Relaxed surfaces of In2O3 (R-3)

Miller indices refer to the conventional cell with roughly a = 9.1 Å, c = 10.8 Å. A slab's termination, or an adsorbate's site, needn't be the most stable one. Unless it was free, the lattice is the bulk crystal's, which may come from another functional.

A (21-34) slab (48 In and 72 O atoms), relaxed in r2SCAN:
120
Lattice="6.408 0 0 0.2503 20.3808 0 0 0 25.5118" pbc="T T F"
O 0.805 14.532 7.235
O 4.368 16.051 7.155
O 1.272 5.436 7.449
O 6.304 10.515 7.402
O 5.891 18.4 7.357
In 4.773 9.032 7.515
In 0.613 12.482 7.512
In 6.396 16.425 7.636
O 2.826 8.36 7.656
O 6.278 2.006 7.798
In 3.21 6.13 7.792
O 5.155 7.017 7.834
O 2.667 12.678 7.789
In 3.805 18.056 7.789
O 3.865 20.139 7.768
O 3.539 4.033 7.863
In 2.866 14.851 7.921
In 5.791 -0.002 8.141
In 1.475 3.392 8.184
O 2.016 16.858 8.256
In 4.701 2.905 9.145
In 0.263 6.314 9.113
O 4.282 10.075 9.322
O 5.784 12.565 9.265
O 1.161 19.727 9.529
O 6.43 4.187 9.554
In 3.543 12.071 9.61
In 2.923 0.137 9.742
O 2.5 2.222 9.683
In 6.318 10.469 9.678
O 2.434 6.505 9.788
In 2.601 8.711 9.805
O 3.696 14.296 9.818
O 6.155 16.345 9.806
O 0.452 8.42 9.934
O 3.64 18.34 9.945
O 4.968 0.872 10.034
O 1.885 10.858 10.235
In 1.527 17.675 10.266
In 5.856 14.361 10.361
O 5.569 6.286 11.149
O 4.174 3.822 11.156
In 0.076 0.267 11.416
In 4.717 17.278 11.38
In 3.453 5.864 11.508
O 3.643 8.234 11.609
O 1.036 13.709 11.569
In 6.187 4.271 11.657
O 6.527 18.426 11.698
O 2.284 0.336 11.813
O 6.044 10.431 11.807
O 3.559 12.359 11.83
O 2.566 16.548 11.783
In 2.537 2.607 11.859
In 5.836 8.245 11.906
In 3.025 14.473 11.881
O 0.382 2.277 12.181
O 1.796 4.695 12.221
O 5.075 15.204 12.189
In 1.418 11.639 12.254
O 5.4 0.178 13.331
O 0.957 7.632 13.322
In 4.615 11.197 13.258
O 4.236 18.141 13.291
In 3.008 8.363 13.631
In 0.197 14.591 13.605
O 3.498 2.119 13.699
O 3.467 6.288 13.729
O 2.474 10.477 13.681
O 6.397 12.405 13.705
In 3.496 20.229 13.653
O 5.914 4.41 13.814
O 4.997 9.127 13.943
O 2.39 14.602 13.903
In 6.253 18.565 13.855
In 2.579 16.972 14.004
In 5.707 2.188 14.095
In 1.316 5.558 14.132
O 0.464 16.55 14.363
O 1.859 19.014 14.355
In 4.506 5.161 15.245
In 0.176 8.475 15.151
O 4.148 11.978 15.277
O 0.814 1.583 15.477
O 2.393 4.496 15.567
O 5.581 14.416 15.578
O 6.286 6.491 15.706
O 2.337 8.54 15.693
In 3.431 14.125 15.707
O 3.599 16.331 15.724
O 3.283 0.234 15.829
In 2.86 2.318 15.77
In 6.122 12.367 15.833
In 2.489 10.765 15.902
O 4.872 3.109 15.983
O 6.011 18.649 15.958
O 0.248 10.271 16.247
O 1.75 12.761 16.19
In 5.77 16.522 16.398
In 1.332 19.931 16.367
O 4.017 5.978 17.256
In 4.558 19.444 17.328
In 6.399 2.457 17.371
In 3.167 7.985 17.59
O 2.494 18.803 17.649
O 5.913 0.449 17.713
O 2.167 2.697 17.743
In 2.228 4.78 17.723
O 3.366 10.158 17.723
O 0.878 15.819 17.678
In 2.823 16.706 17.72
In 6.045 6.411 17.876
O 3.206 14.476 17.856
In 5.419 10.354 18
In 1.259 13.804 17.997
O 6.137 12.321 18.109
O 4.76 17.4 18.062
O 0.142 4.436 18.155
O 5.228 8.303 18.277
O 1.665 6.785 18.356

A (21-31) slab (32 In and 48 O atoms), relaxed in r2SCAN with the first 32 atoms held:
80
Lattice="6.408 0 0 -0.3754 14.2115 0 0 0 25.717" pbc="T T F"
In 3.402 5.182 10.84
In 1.305 7.868 10.865
In 3.079 1.3 11.006
In 4.478 8.944 11.147
In 2.38 11.63 11.172
In 5.579 13.898 11.346
O 0.248 11.948 11.493
O 3.355 13.502 11.475
O 1.061 1.126 11.769
O 2.369 9.458 11.805
O 1.773 6.039 11.954
O 5.885 7.645 12.128
In 6.158 5.547 12.45
O 0.023 3.448 12.772
O 4.135 5.054 12.945
O 3.539 1.635 13.095
O 4.847 9.967 13.131
O 2.177 11.803 13.424
O 5.284 13.356 13.407
In -0.047 11.406 13.554
In 3.152 13.674 13.728
In 1.43 2.149 13.753
In 2.829 9.793 13.894
In 4.603 3.225 14.035
In 2.506 5.911 14.06
In 5.704 8.179 14.233
O 0.373 6.229 14.38
O 3.481 7.782 14.363
O 2.494 3.739 14.693
O 0.81 9.619 14.657
O 1.898 0.32 14.842
O 6.01 1.926 15.016
O 4.159 2.274 7.238
O 5.095 7.081 7.419
O 3.21 12.937 7.384
O 2.214 9.008 7.507
O 5.358 10.38 7.581
In 0.087 8.589 7.859
In 3.308 10.79 7.934
In 3.101 7.133 8.125
In 4.615 0.549 8.201
In 1.383 13.438 8.209
In 2.641 3.164 8.292
O 0.585 3.56 8.461
O 3.599 5.07 8.534
In 5.856 5.336 8.457
O 1.052 6.813 8.793
O 5.816 13.415 8.852
O 2.52 0.937 8.987
O 1.607 11.555 9.096
In 5.98 11.233 9.504
O -0.105 9.148 9.918
O 4.006 10.796 10.036
O 5.131 1.405 10.216
O 3.425 7.377 10.204
O 2.449 3.303 10.506
O 5.529 4.831 10.496
In 0.226 2.919 10.62
In 5.948 14.055 15.425
O -0.174 11.962 15.683
O 3.938 13.565 15.799
O 3.292 10.176 15.907
O 4.902 4.262 16.091
O 2.345 6.035 16.329
O 5.286 7.765 16.311
In 3.194 7.977 16.522
In 0.067 5.698 16.641
In 2.893 3.936 16.786
In 1.267 10.788 16.779
In 4.382 11.642 16.88
In 2.687 0.201 16.973
In 5.883 2.431 17.087
O 0.617 0.623 17.319
O 3.775 2.018 17.345
O 0.932 3.852 17.415
O 2.477 12.345 17.617
O 1.765 8.908 17.684
O 5.798 10.446 17.929
In -0.207 8.426 18.153
O 6.16 6.484 18.55

A (11-23) slab (32 In and 48 O atoms), relaxed in r2SCAN with the first 30 atoms held:
80
Lattice="6.408 0 0 0.1251 14.4397 0 0 0 25.5139" pbc="T T F"
O 6.01 3.303 10.85
O 5.659 13.576 10.892
O 3.606 1.07 11.015
In 1.43 4.568 11.058
O 4.26 11.152 11.111
In 3.527 13.259 11.214
In 5.829 1.204 11.41
In 6.283 11.654 11.598
In 0.204 7.664 11.786
In 2.631 10.048 11.982
In 4.603 4.299 12.138
O 1.898 12.155 12.085
O 2.427 7.798 12.181
O 6.431 5.565 12.346
O 0.498 9.731 12.303
O 2.494 3.648 12.66
O 0.935 0.798 12.854
In 2.954 1.563 13.019
O 4.972 2.328 13.184
O 3.539 13.918 13.378
O 5.534 7.834 13.735
O 6.01 12 13.692
O 3.606 9.767 13.857
In 1.43 13.266 13.9
O 4.135 5.41 13.953
In 3.402 7.517 14.056
In 5.829 9.902 14.252
In 6.158 5.912 14.44
In 0.079 1.922 14.628
In 2.506 4.306 14.824
O 1.383 12.257 7.283
In 3.365 12.699 7.614
O 4.956 13.866 7.696
O 3.565 10.642 7.774
O 6.333 8.878 8.013
O 5.709 4.893 8.06
O 3.699 6.69 8.24
O 4.167 2.574 8.268
In 1.5 10.259 8.252
In 3.606 4.619 8.506
In 5.871 6.927 8.586
In 6.198 2.989 8.698
In 0.254 13.383 8.746
In 2.689 1.404 9.179
O 1.838 3.532 9.151
O 0.509 1.099 9.269
In 4.787 9.932 9.276
O 2.51 13.675 9.378
O 6.488 11.288 9.497
O 2.536 9.364 9.919
O 1.012 6.513 10.047
In 3.014 7.316 10.137
O 5.057 8.058 10.386
O 3.498 5.216 10.638
O 2.247 2.022 15.001
In 4.623 12.99 14.974
O 1.73 6.349 15.054
O 0.261 3.939 15.195
O 6.404 14.333 15.25
O 2.52 12.384 15.446
O 0.96 9.429 15.699
In 2.977 10.272 15.83
O 5.015 11.043 16.031
O 3.488 8.218 16.075
O 3.333 3.814 16.718
In 3.173 1.648 16.846
O 5.836 6.116 16.836
In 5.36 4.118 16.875
In 1.389 7.533 16.929
O 4.177 14.048 16.924
O 5.364 2.048 17.051
In 6.097 0.085 17.386
In 0.198 10.608 17.419
In 2.425 12.924 17.557
O 1.7 0.563 17.842
In 4.498 7.551 17.77
O 2.357 10.846 17.788
O 0.334 12.636 18.02
O 6.211 8.639 18.078
O 2.701 6.933 18.401

A (10-11) slab (16 In and 24 O atoms), relaxed in r2SCAN with the first 15 atoms held:
40
Lattice="6.408 0 0 -0.1251 6.4068 0 0 0 26.6222" pbc="T T F"
In 2.954 3.012 11.031
In 0.079 4.605 11.455
O 2.302 5.018 11.519
O 0.935 2.513 11.634
O 5.534 0.006 12.203
In 3.402 0.145 12.633
O 3.413 2.369 13.047
O 6.306 4.133 13.576
In 1.305 2.531 13.866
O 1.773 0.408 14.014
In 6.033 6.152 14.234
O 4.01 5.488 14.455
In 4.478 3.365 14.602
O 5.885 1.763 14.893
O 2.369 3.527 15.422
O -0.074 4.16 7.135
O 1.721 0.675 7.486
In 1.159 2.632 7.722
In 6.117 6.174 7.785
O 4.154 5.583 8.087
In 4.606 3.573 8.347
O 5.722 1.783 8.442
O 2.536 3.578 8.92
In 2.51 5.994 9.336
O 0.398 6.004 9.797
O 3.594 1.032 10.514
O 4.99 3.497 10.452
In 5.81 1.387 10.653
In 2.4 5.702 15.843
O 0.296 5.906 16.23
O 3.563 0.867 16.791
O 4.745 3.429 16.805
In 5.722 1.296 17.051
In 2.792 2.85 17.579
In -0.072 4.494 17.786
O 0.715 2.571 17.875
O 2.203 4.93 18.015
O 5.379 6.118 18.628
In 3.468 0.032 18.84
O 3.33 1.943 19.396

A (12-32) slab (32 In and 48 O atoms), relaxed in r2SCAN:
80
Lattice="8.9734 0 0 -0.1787 11.1696 0 0 0 24.5195" pbc="T T F"
O 5.677 7.058 7.424
O 0.177 4.084 7.592
O 5.537 1.413 7.817
In 1.04 5.869 7.789
O 2.317 0.884 7.937
O 8.302 9.792 7.854
In 7.227 0.296 7.995
O 2.715 6.782 8.135
In 1.493 2.67 8.421
In 4.539 5.667 8.352
In 6.939 8.227 8.412
In 3.946 11.096 8.352
O 5.979 4.209 8.609
O 2.731 9.5 8.719
O 5.743 9.997 8.798
O 8.784 1.254 8.92
O 3.201 3.886 8.87
O 8.44 6.607 8.886
In 0.958 10.567 9.052
In 7.8 4.497 9.479
In 5.081 2.661 9.683
In 2.764 7.913 10.081
O 4.546 0.643 10.35
O 0.722 3.594 10.283
O 4.14 6.117 10.42
O 6.781 8.261 10.606
O 0.839 9.017 10.578
O 6.942 2.922 10.849
In 2.545 4.592 10.927
In 8.738 1.756 11.017
In 8.641 7.302 10.984
In 5.737 10.169 10.964
O 1.493 0.515 11.089
O 7.381 5.622 11.315
O 1.586 6.44 11.28
O 4.182 8.708 11.44
O 3.862 3.019 11.474
O 7.547 11.091 11.604
In 5.571 6.891 11.758
In 3.332 0.891 12.096
In 0.44 10.055 12.423
In 7.174 4.055 12.762
O 5.019 11.025 12.916
O -0.09 7.926 13.046
O 8.564 2.237 13.08
O 2.186 4.506 13.24
O 5.364 5.324 13.205
O 2.279 10.431 13.431
In 4.104 3.644 13.535
In 4.007 9.189 13.503
In 7.009 0.777 13.555
In 1.227 6.353 13.592
O 5.803 8.023 13.671
O 2.932 1.929 13.942
O 5.964 2.685 13.914
O 8.605 4.829 14.099
O 3.05 7.352 14.237
O 8.199 10.303 14.17
In 1.008 3.033 14.439
In 7.665 8.285 14.836
In 4.945 6.449 15.04
In 2.814 0.379 15.468
O 4.305 4.339 15.634
O 0.571 7.06 15.649
O 3.961 9.691 15.599
O 7.002 0.949 15.722
O 1.041 1.446 15.801
O 6.766 6.736 15.91
In 5.807 2.719 16.108
In 2.279 8.276 16.098
In 8.206 5.279 16.168
In 8.621 11.019 16.167
O 1.057 4.164 16.384
In 5.518 10.65 16.525
O 1.455 10.061 16.582
O 4.443 1.154 16.666
In 2.732 5.077 16.731
O 7.208 9.533 16.703
O 3.595 6.862 16.927
O 7.069 3.887 17.096

A (0001) slab (48 In and 72 O atoms), relaxed in r2SCAN:
120
Lattice="9.1504 0 0 0 15.8489 0 0 0 25.2201" pbc="T T F"
In 9.137 0.013 7.212
O 7.906 3.762 8.019
O 1.896 4.977 8.006
O 3.344 11.708 7.955
O 6.499 12.9 7.98
O 3.885 15.032 7.981
O 8.423 7.094 8.051
O 7.43 0.08 8.28
O 0.934 1.417 8.314
O 0.779 14.327 8.255
O 2.825 8.113 8.441
O 5.259 6.372 8.506
O 5.582 9.331 8.458
In 5.326 0.451 8.723
In 2.298 3.116 8.742
In 6.085 4.506 8.743
In 6.812 10.96 8.731
In 1.53 12.292 8.724
In 0.794 8.336 8.765
In 4.561 13.176 8.849
In 9.148 5.312 8.927
In 3.719 9.889 9.234
In 3.258 6.226 9.28
In 6.717 7.69 9.259
O 3.454 1.454 9.424
O 6.128 2.253 9.411
O 4.07 4.14 9.43
O 8.124 9.396 9.394
O 8.678 12.136 9.4
In 7.66 13.982 9.418
In 2.305 15.514 9.412
In 8.263 2.227 9.453
O 1.588 10.283 9.455
O 0.738 3.502 10.138
O 5.293 11.585 10.127
O 2.692 13.482 10.092
O 5.695 14.723 10.107
O 7.364 5.401 10.184
O 1.139 6.71 10.154
In 4.576 2.667 10.847
In 0.002 10.557 10.826
O 8.325 1.659 11.505
O 3.539 6.372 11.509
O 6.443 7.783 11.473
O 3.766 9.599 11.47
O 8.095 14.327 11.483
O 1.846 15.716 11.493
O 7.509 10.798 12.15
In 5.354 11.041 12.142
O 5.21 1.128 12.189
O 2.961 2.835 12.206
In 0.844 3.18 12.212
O 5.589 3.929 12.208
In 6.897 5.681 12.186
In 1.457 7.047 12.187
O 0.616 9.051 12.177
O 0.972 11.888 12.172
In 2.323 13.538 12.174
In 6.002 14.983 12.185
In 0 0 12.61
In 4.575 7.924 12.61
In 3.148 0.866 13.035
In 6.827 2.31 13.046
O 8.178 3.961 13.048
O 8.534 6.798 13.043
In 7.694 8.802 13.033
In 2.253 10.168 13.034
O 3.562 11.92 13.012
In 8.306 12.668 13.008
O 6.189 13.014 13.014
O 3.941 14.721 13.032
In 3.796 4.808 13.078
O 1.641 5.051 13.07
O 7.305 0.132 13.728
O 1.055 1.522 13.737
O 2.707 8.066 13.747
O 5.612 9.477 13.711
O 0.825 14.19 13.715
O 5.384 6.25 13.751
In 9.149 5.292 14.394
In 4.575 13.182 14.373
O 1.786 10.448 15.037
O 3.456 1.126 15.113
O 6.459 2.367 15.128
O 3.857 4.264 15.093
O 8.012 9.139 15.066
O 8.412 12.347 15.082
In 6.845 0.335 15.808
In 1.491 1.867 15.802
O 0.472 3.713 15.82
O 7.562 5.566 15.765
O 1.026 6.453 15.826
O 5.08 11.708 15.791
In 0.887 13.621 15.767
O 3.022 13.596 15.809
O 5.696 14.395 15.796
In 5.892 9.623 15.94
In 5.431 5.96 15.986
In 2.434 8.159 15.961
In 0.003 10.537 16.293
In 4.589 2.673 16.372
In 7.62 3.557 16.496
In 2.339 4.889 16.489
In 8.356 7.513 16.455
In 3.065 11.343 16.477
In 6.853 12.733 16.478
In 3.824 15.397 16.497
O 3.892 9.477 16.714
O 3.568 6.518 16.762
O 6.325 7.736 16.78
O 8.217 14.432 16.906
O 1.72 15.769 16.94
O 8.371 1.522 16.965
O 5.265 0.817 17.239
O 2.652 2.949 17.24
O 0.728 8.755 17.169
O 7.254 10.871 17.214
O 1.244 12.086 17.201
O 5.807 4.141 17.265
In 0.014 15.836 18.008
